Relaxed structures from a DFT study of Al on Si's site at the Frank partial of interstitial type in Si (Fd-3m)

They can include metastable forms and reference structures, such as a clean host or a free molecule. Learned potentials proposed many of the starting structures, and made any amorphous part.

The defect in the dipole's cell (AlSi623, charge -1), relaxed in r2SCAN:
624
Lattice="20.0514 -20.3168 -0.0005 20.2121 20.3168 -0.0013 0 0 15.3992" pbc="T T T"
Si 25.355 -12.39 0.02
Si 18.643 -9.756 0.018
Si 14.112 -9.168 0.003
Si 20.895 -9.012 0.039
Si 14.131 -6.774 0.042
Si 25.557 6.784 0.041
Si 18.796 9.021 0.038
Si 25.569 9.176 0.002
Si 21.043 9.77 0.017
Si 14.336 12.402 0.02
Si 25.37 -10.046 0.059
Si 27.656 -9.517 0.103
Si 27.652 -7.134 0.119
Si 20.917 -6.66 0.08
Si 29.916 -6.552 0.131
Si 23.197 -5.972 0.1
Si 16.367 -5.898 0.068
Si 23.24 -3.595 0.14
Si 16.377 -3.516 0.118
Si 11.796 -2.81 0.12
Si 18.657 -2.739 0.129
Si 21.032 2.749 0.128
Si 27.894 2.825 0.119
Si 23.31 3.53 0.117
Si 16.448 3.607 0.14
Si 23.323 5.91 0.066
Si 16.492 5.983 0.099
Si 9.776 6.564 0.131
Si 18.771 6.67 0.078
Si 12.04 7.147 0.119
Si 12.041 9.529 0.102
Si 14.324 10.059 0.058
Si 29.935 -4.154 0.176
Si 25.527 -2.885 0.167
Si 18.706 -0.366 0.192
Si 20.982 0.377 0.192
Si 14.161 2.903 0.167
Si 9.757 4.167 0.176
Si 25.518 -0.463 0.279
Si 14.169 0.485 0.279
Si 11.911 -0.291 0.425
Si 27.778 0.307 0.424
Si 8.303 -1.34 1.473
Si 31.393 1.352 1.471
Si 6.016 -1.137 1.597
Si 33.68 1.148 1.596
Si 19.749 -19.151 1.746
Si 35.847 -1.945 1.736
Si 33.738 -1.113 1.653
Si 5.956 1.125 1.655
Si 3.847 1.957 1.738
Si 37.816 1.981 1.73
Si 22.091 18.347 1.731
Si 19.944 19.155 1.747
Si 17.562 -15.994 1.836
Si 6.386 -4.771 1.84
Si 8.504 -3.636 1.84
Si 31.19 3.649 1.837
Si 33.308 4.782 1.838
Si 22.132 16.006 1.834
Si 24.118 -16.06 1.868
Si 19.758 -15.202 1.854
Si 13.081 -13.208 1.866
Si 26.441 -13.249 1.944
Si 19.749 -12.869 1.902
Si 15.265 -12.231 1.889
Si 21.986 -12.142 1.921
Si 15.268 -9.873 1.926
Si 10.793 -9.579 1.885
Si 17.503 -9.022 1.939
Si 10.852 -7.198 1.886
Si 33.331 -4.73 1.895
Si 35.626 -4.245 1.867
Si 6.362 4.741 1.897
Si 28.835 7.208 1.885
Si 22.19 9.03 1.946
Si 28.875 9.587 1.886
Si 24.417 9.886 1.925
Si 17.705 12.155 1.918
Si 24.429 12.243 1.886
Si 19.939 12.883 1.896
Si 26.612 13.22 1.865
Si 13.251 13.262 1.944
Si 19.937 15.214 1.853
Si 28.746 -10.437 2.027
Si 22.004 -9.806 1.967
Si 24.283 -9.182 1.986
Si 31 -7.488 2.04
Si 24.304 -6.818 2.023
Si 17.512 -6.657 1.99
Si 26.585 -6.199 2.047
Si 12.974 -6.032 1.97
Si 19.777 -5.885 2.01
Si 12.964 -3.593 2.033
Si 15.221 -2.724 2.045
Si 24.465 2.747 2.049
Si 19.88 3.53 2.049
Si 26.725 3.607 2.034
Si 19.912 5.893 2.007
Si 26.715 6.044 1.969
Si 13.105 6.213 2.048
Si 22.174 6.668 1.987
Si 15.386 6.83 2.022
Si 8.693 7.5 2.04
Si 15.409 9.193 1.986
Si 17.684 9.82 1.961
Si 10.958 10.449 2.029
Si 26.622 -3.791 2.083
Si 19.809 -3.52 2.05
Si 28.9 -3.146 2.136
Si 22.097 -2.789 2.069
Si 22.122 -0.412 2.124
Si 17.567 0.424 2.124
Si 17.592 2.8 2.067
Si 10.79 3.16 2.136
Si 13.068 3.806 2.084
Si 15.298 -0.332 2.174
Si 24.388 0.352 2.176
Si 28.815 -0.707 2.424
Si 10.877 0.722 2.425
Si 8.827 -0.069 3.335
Si 30.865 0.081 3.333
Si 5.04 -1.93 3.545
Si 34.656 1.94 3.543
Si 32.537 -1.586 3.571
Si 2.886 -1.162 3.646
Si 36.811 1.17 3.644
Si 7.155 1.596 3.575
Si 20.764 -18.352 3.674
Si 36.846 -1.143 3.66
Si 2.85 1.15 3.662
Si 18.932 18.354 3.677
Si 20.836 -16.013 3.767
Si 23.048 -15.26 3.795
Si 16.468 -15.226 3.767
Si 16.432 -12.903 3.811
Si 23.074 -12.945 3.846
Si 18.645 -12.093 3.834
Si 11.938 -10.235 3.807
Si 14.092 -9.17 3.846
Si 9.706 -6.545 3.803
Si 5.184 -4.219 3.756
Si 9.727 -4.153 3.788
Si 32.247 -3.871 3.817
Si 7.444 3.883 3.819
Si 29.965 4.164 3.785
Si 34.513 4.23 3.754
Si 29.986 6.554 3.8
Si 32.12 7.717 3.794
Si 27.736 10.245 3.816
Si 21.05 12.11 3.825
Si 27.783 12.61 3.794
Si 23.262 12.918 3.807
Si 16.614 12.96 3.84
Si 23.227 15.24 3.765
Si 16.644 15.273 3.795
Si 18.861 16.012 3.773
Si 25.356 -12.39 3.869
Si 25.387 -10.046 3.902
Si 18.632 -9.748 3.861
Si 27.666 -9.517 3.947
Si 20.891 -9.013 3.898
Si 14.131 -6.773 3.89
Si 20.917 -6.662 3.933
Si 16.362 -5.879 3.913
Si 23.325 5.911 3.916
Si 16.492 5.981 3.95
Si 18.771 6.67 3.929
Si 25.559 6.785 3.891
Si 18.796 9.02 3.889
Si 25.575 9.177 3.852
Si 21.043 9.77 3.868
Si 14.321 10.059 3.908
Si 14.335 12.402 3.87
Si 27.654 -7.134 3.968
Si 29.917 -6.551 3.98
Si 23.197 -5.972 3.952
Si 29.936 -4.154 4.025
Si 23.241 -3.595 3.991
Si 16.373 -3.506 3.958
Si 25.527 -2.884 4.018
Si 11.798 -2.813 3.97
Si 18.657 -2.738 3.979
Si 18.707 -0.366 4.041
Si 20.983 0.378 4.042
Si 21.033 2.75 3.977
Si 27.894 2.826 3.968
Si 14.162 2.898 4.018
Si 23.311 3.531 3.967
Si 16.448 3.606 3.99
Si 9.756 4.168 4.026
Si 9.775 6.565 3.981
Si 12.039 7.147 3.969
Si 12.037 9.529 3.952
Si 25.518 -0.462 4.129
Si 14.172 0.476 4.13
Si 11.912 -0.294 4.274
Si 27.778 0.308 4.274
Si 8.303 -1.34 5.323
Si 31.391 1.352 5.32
Si 6.016 -1.137 5.447
Si 33.678 1.143 5.443
Si 33.737 -1.117 5.501
Si 5.954 1.125 5.505
Si 19.75 -19.147 5.598
Si 35.848 -1.945 5.586
Si 3.845 1.957 5.588
Si 37.815 1.98 5.58
Si 22.091 18.348 5.581
Si 19.944 19.158 5.598
Si 24.116 -16.06 5.719
Si 17.563 -15.995 5.686
Si 19.764 -15.214 5.69
Si 13.085 -13.206 5.715
Si 15.267 -12.226 5.742
Si 10.805 -9.579 5.741
Si 10.855 -7.199 5.737
Si 6.387 -4.771 5.69
Si 33.33 -4.729 5.746
Si 35.626 -4.245 5.717
Si 8.505 -3.637 5.689
Si 31.19 3.649 5.686
Si 6.36 4.742 5.747
Si 33.307 4.783 5.687
Si 28.838 7.209 5.736
Si 28.884 9.588 5.739
Si 24.43 12.244 5.736
Si 19.939 12.883 5.746
Si 26.613 13.22 5.715
Si 19.937 15.214 5.702
Si 22.132 16.006 5.684
Si 26.44 -13.248 5.794
Si 19.751 -12.891 5.751
Si 21.981 -12.136 5.771
Si 15.259 -9.864 5.754
Si 22.033 -9.797 5.815
Si 24.301 -9.183 5.822
Si 17.464 -9.003 5.752
Si 17.503 -6.656 5.819
Si 12.977 -6.035 5.821
Si 26.717 6.046 5.819
Si 22.174 6.668 5.837
Si 22.191 9.03 5.795
Si 15.408 9.192 5.835
Si 17.683 9.82 5.81
Si 24.419 9.886 5.774
Si 17.704 12.155 5.768
Si 13.251 13.262 5.794
Si 28.741 -10.436 5.88
Si 30.999 -7.487 5.89
Si 24.308 -6.816 5.873
Si 26.587 -6.196 5.896
Si 19.775 -5.89 5.864
Si 26.625 -3.788 5.933
Si 12.966 -3.597 5.884
Si 19.809 -3.526 5.899
Si 22.098 -2.787 5.919
Si 15.226 -2.735 5.9
Si 24.466 2.749 5.899
Si 17.592 2.798 5.917
Si 19.88 3.529 5.899
Si 26.727 3.608 5.883
Si 13.068 3.804 5.933
Si 19.912 5.893 5.857
Si 13.105 6.211 5.897
Si 15.385 6.829 5.871
Si 8.692 7.501 5.891
Si 10.955 10.449 5.881
Si 28.902 -3.144 5.985
Si 22.123 -0.411 5.974
Si 15.301 -0.34 6.027
Si 17.568 0.421 5.974
Si 24.389 0.354 6.026
Si 10.79 3.159 5.986
Si 28.816 -0.705 6.274
Si 10.877 0.72 6.274
Si 8.827 -0.069 7.185
Si 30.867 0.083 7.184
Si 5.039 -1.928 7.394
Si 32.538 -1.585 7.422
Si 7.155 1.596 7.425
Si 34.651 1.93 7.392
Si 20.762 -18.343 7.528
Si 2.884 -1.159 7.496
Si 36.846 -1.143 7.51
Si 2.847 1.153 7.512
Si 36.81 1.17 7.494
Si 18.932 18.354 7.527
Si 20.83 -16 7.624
Si 23.046 -15.259 7.646
Si 16.452 -15.239 7.615
Si 5.183 -4.218 7.605
Si 9.728 -4.154 7.637
Si 29.968 4.166 7.635
Si 34.503 4.216 7.603
Si 32.125 7.718 7.644
Si 27.784 12.609 7.644
Si 23.227 15.24 7.614
Si 16.644 15.273 7.645
Si 18.861 16.012 7.623
Si 16.436 -12.925 7.657
Si 23.074 -12.944 7.691
Si 25.354 -12.388 7.72
Si 18.643 -12.144 7.671
Si 11.958 -10.233 7.666
Al 18.653 -9.742 7.72
Si 14.121 -9.169 7.703
Si 20.96 -8.988 7.741
Si 14.135 -6.776 7.742
Si 9.707 -6.545 7.652
Si 32.248 -3.87 7.668
Si 7.443 3.883 7.669
Si 29.99 6.557 7.651
Si 25.559 6.785 7.741
Si 18.796 9.02 7.738
Si 25.576 9.178 7.701
Si 21.044 9.77 7.717
Si 27.737 10.245 7.665
Si 21.05 12.11 7.674
Si 14.335 12.402 7.719
Si 23.263 12.918 7.656
Si 16.614 12.96 7.69
Si 25.374 -10.044 7.758
Si 27.658 -9.517 7.802
Si 27.653 -7.133 7.819
Si 20.946 -6.652 7.78
Si 29.916 -6.551 7.831
Si 16.372 -5.907 7.767
Si 23.209 -5.948 7.8
Si 23.255 -3.579 7.84
Si 16.379 -3.526 7.817
Si 11.8 -2.814 7.819
Si 18.658 -2.742 7.828
Si 21.033 2.749 7.827
Si 27.898 2.829 7.818
Si 23.311 3.531 7.817
Si 16.449 3.605 7.839
Si 23.325 5.911 7.766
Si 16.492 5.981 7.799
Si 9.774 6.565 7.831
Si 18.771 6.669 7.778
Si 12.038 7.147 7.819
Si 12.037 9.529 7.802
Si 14.32 10.059 7.758
Si 29.936 -4.153 7.876
Si 25.537 -2.872 7.867
Si 18.707 -0.37 7.891
Si 20.983 0.377 7.891
Si 14.162 2.897 7.867
Si 9.755 4.168 7.876
Si 25.525 -0.454 7.979
Si 14.173 0.476 7.979
Si 11.913 -0.295 8.124
Si 27.783 0.314 8.124
Si 8.303 -1.341 9.172
Si 31.393 1.353 9.172
Si 6.016 -1.137 9.297
Si 33.679 1.143 9.298
Si 19.75 -19.148 9.449
Si 35.848 -1.945 9.436
Si 33.737 -1.117 9.354
Si 5.955 1.125 9.355
Si 3.845 1.957 9.438
Si 37.815 1.981 9.43
Si 22.091 18.348 9.43
Si 19.944 19.158 9.448
Si 17.564 -15.995 9.532
Si 6.387 -4.771 9.539
Si 8.505 -3.637 9.539
Si 31.19 3.65 9.538
Si 33.307 4.783 9.538
Si 22.132 16.006 9.533
Si 24.116 -16.06 9.568
Si 19.765 -15.213 9.566
Si 13.086 -13.206 9.566
Si 26.44 -13.248 9.643
Si 19.75 -12.889 9.588
Si 15.268 -12.225 9.581
Si 21.98 -12.136 9.616
Si 15.261 -9.863 9.644
Si 10.806 -9.579 9.59
Si 10.855 -7.199 9.587
Si 33.33 -4.729 9.596
Si 35.626 -4.245 9.567
Si 6.36 4.742 9.597
Si 28.838 7.209 9.585
Si 22.191 9.03 9.645
Si 28.884 9.588 9.589
Si 24.419 9.886 9.623
Si 17.704 12.155 9.618
Si 24.43 12.244 9.585
Si 19.939 12.883 9.595
Si 26.613 13.22 9.564
Si 13.251 13.262 9.644
Si 19.937 15.214 9.552
Si 28.741 -10.436 9.731
Si 22.034 -9.797 9.658
Si 24.302 -9.182 9.699
Si 17.466 -8.996 9.691
Si 30.999 -7.487 9.74
Si 24.309 -6.815 9.72
Si 17.502 -6.652 9.709
Si 26.587 -6.196 9.748
Si 12.977 -6.035 9.67
Si 19.775 -5.889 9.702
Si 12.966 -3.597 9.735
Si 19.811 -3.525 9.749
Si 15.227 -2.736 9.749
Si 24.467 2.749 9.749
Si 19.88 3.529 9.748
Si 26.727 3.609 9.733
Si 19.912 5.893 9.706
Si 26.717 6.046 9.669
Si 13.105 6.211 9.746
Si 22.174 6.668 9.686
Si 15.385 6.829 9.721
Si 8.692 7.501 9.741
Si 15.408 9.192 9.684
Si 17.682 9.82 9.66
Si 10.954 10.449 9.731
Si 26.625 -3.787 9.782
Si 28.903 -3.143 9.836
Si 22.099 -2.786 9.767
Si 22.123 -0.411 9.825
Si 17.568 0.421 9.823
Si 17.592 2.798 9.767
Si 10.79 3.159 9.835
Si 13.068 3.804 9.782
Si 15.301 -0.34 9.876
Si 24.39 0.354 9.876
Si 28.817 -0.704 10.124
Si 10.877 0.72 10.123
Si 8.827 -0.069 11.034
Si 30.867 0.083 11.034
Si 5.04 -1.93 11.244
Si 34.657 1.94 11.242
Si 32.538 -1.585 11.274
Si 2.886 -1.162 11.346
Si 36.811 1.17 11.344
Si 7.155 1.596 11.275
Si 20.764 -18.352 11.382
Si 36.847 -1.143 11.361
Si 2.85 1.15 11.363
Si 18.932 18.353 11.377
Si 20.836 -16.014 11.48
Si 23.048 -15.26 11.497
Si 16.469 -15.225 11.463
Si 16.432 -12.903 11.503
Si 23.074 -12.945 11.535
Si 18.645 -12.092 11.515
Si 11.939 -10.235 11.525
Si 9.706 -6.545 11.501
Si 5.184 -4.219 11.455
Si 9.727 -4.153 11.487
Si 32.248 -3.871 11.518
Si 7.444 3.883 11.518
Si 29.965 4.164 11.486
Si 34.513 4.23 11.452
Si 29.986 6.555 11.501
Si 32.12 7.717 11.493
Si 27.736 10.245 11.515
Si 21.05 12.11 11.524
Si 27.783 12.61 11.494
Si 23.262 12.918 11.506
Si 16.614 12.96 11.54
Si 23.227 15.24 11.464
Si 16.644 15.273 11.495
Si 18.861 16.011 11.472
Si 25.355 -12.39 11.57
Si 25.386 -10.046 11.614
Si 18.632 -9.747 11.576
Si 14.093 -9.169 11.559
Si 20.891 -9.012 11.58
Si 14.131 -6.773 11.595
Si 20.917 -6.661 11.626
Si 23.197 -5.971 11.648
Si 16.361 -5.878 11.624
Si 23.325 5.911 11.615
Si 16.492 5.981 11.649
Si 18.771 6.67 11.627
Si 25.559 6.785 11.59
Si 18.795 9.02 11.587
Si 25.575 9.177 11.551
Si 21.043 9.77 11.566
Si 14.321 10.059 11.608
Si 14.335 12.402 11.569
Si 27.666 -9.517 11.657
Si 27.654 -7.133 11.669
Si 29.917 -6.551 11.681
Si 29.936 -4.154 11.726
Si 23.242 -3.595 11.689
Si 16.374 -3.506 11.677
Si 25.528 -2.884 11.716
Si 11.799 -2.813 11.669
Si 18.657 -2.738 11.677
Si 18.708 -0.366 11.742
Si 20.983 0.378 11.741
Si 21.033 2.75 11.678
Si 27.894 2.826 11.669
Si 14.162 2.898 11.716
Si 23.311 3.531 11.667
Si 16.449 3.606 11.689
Si 9.756 4.168 11.725
Si 9.775 6.565 11.681
Si 12.039 7.147 11.668
Si 12.037 9.53 11.652
Si 25.519 -0.462 11.828
Si 14.172 0.476 11.828
Si 11.913 -0.294 11.974
Si 27.778 0.308 11.974
Si 8.303 -1.34 13.022
Si 31.394 1.353 13.021
Si 6.016 -1.137 13.147
Si 33.681 1.148 13.145
Si 33.739 -1.113 13.203
Si 5.955 1.125 13.205
Si 19.749 -19.151 13.3
Si 35.848 -1.945 13.286
Si 3.847 1.957 13.288
Si 37.816 1.981 13.279
Si 22.091 18.347 13.281
Si 19.943 19.155 13.299
Si 24.119 -16.06 13.418
Si 17.563 -15.994 13.383
Si 19.758 -15.202 13.401
Si 13.081 -13.208 13.415
Si 19.749 -12.868 13.439
Si 15.265 -12.231 13.434
Si 10.793 -9.579 13.445
Si 10.851 -7.198 13.438
Si 6.386 -4.771 13.389
Si 33.331 -4.729 13.446
Si 35.626 -4.245 13.417
Si 8.504 -3.637 13.388
Si 31.191 3.649 13.387
Si 6.362 4.741 13.448
Si 33.309 4.782 13.387
Si 28.835 7.208 13.436
Si 28.875 9.587 13.442
Si 24.429 12.243 13.435
Si 19.939 12.883 13.445
Si 26.612 13.22 13.414
Si 19.937 15.214 13.402
Si 22.132 16.006 13.384
Si 26.441 -13.249 13.493
Si 21.986 -12.142 13.466
Si 15.268 -9.872 13.473
Si 22.005 -9.805 13.505
Si 24.283 -9.182 13.534
Si 17.502 -9.021 13.504
Si 17.512 -6.656 13.537
Si 12.973 -6.032 13.521
Si 26.715 6.044 13.519
Si 22.174 6.668 13.536
Si 22.19 9.03 13.494
Si 15.409 9.193 13.534
Si 17.684 9.82 13.509
Si 24.417 9.886 13.472
Si 17.705 12.155 13.467
Si 13.251 13.262 13.494
Si 28.745 -10.437 13.584
Si 31 -7.488 13.591
Si 24.304 -6.818 13.57
Si 26.585 -6.199 13.597
Si 19.777 -5.884 13.556
Si 26.622 -3.791 13.632
Si 12.964 -3.593 13.586
Si 19.809 -3.52 13.599
Si 22.097 -2.789 13.617
Si 15.222 -2.724 13.604
Si 24.465 2.748 13.599
Si 17.592 2.8 13.617
Si 19.88 3.53 13.598
Si 26.725 3.607 13.583
Si 13.068 3.806 13.631
Si 19.912 5.893 13.556
Si 13.105 6.212 13.596
Si 15.386 6.83 13.57
Si 8.693 7.5 13.591
Si 10.958 10.449 13.583
Si 28.9 -3.146 13.685
Si 22.122 -0.412 13.674
Si 15.299 -0.332 13.73
Si 17.567 0.424 13.674
Si 24.388 0.352 13.726
Si 10.79 3.16 13.685
Si 28.815 -0.706 13.974
Si 10.877 0.722 13.972
Si 8.828 -0.07 14.884
Si 30.866 0.082 14.883
Si 5.039 -1.928 15.094
Si 32.538 -1.584 15.122
Si 7.156 1.596 15.125
Si 34.657 1.941 15.093
Si 20.762 -18.342 15.227
Si 2.884 -1.159 15.196
Si 36.846 -1.142 15.21
Si 2.847 1.154 15.212
Si 36.812 1.171 15.194
Si 18.931 18.351 15.227
Si 20.83 -15.999 15.323
Si 23.048 -15.26 15.345
Si 16.469 -15.227 15.315
Si 5.183 -4.218 15.305
Si 9.726 -4.152 15.337
Si 29.966 4.164 15.335
Si 34.512 4.231 15.303
Si 32.121 7.717 15.344
Si 27.78 12.609 15.344
Si 23.227 15.239 15.314
Si 16.644 15.272 15.345
Si 18.86 16.01 15.322
Si 16.43 -12.904 15.357
Si 23.074 -12.946 15.39
Si 18.645 -12.098 15.374
Si 11.949 -10.235 15.366
Si 9.703 -6.543 15.352
Si 32.247 -3.87 15.367
Si 7.445 3.882 15.368
Si 29.986 6.555 15.35
Si 27.726 10.244 15.365
Si 21.05 12.11 15.374
Si 23.262 12.918 15.356
Si 16.615 12.959 15.39
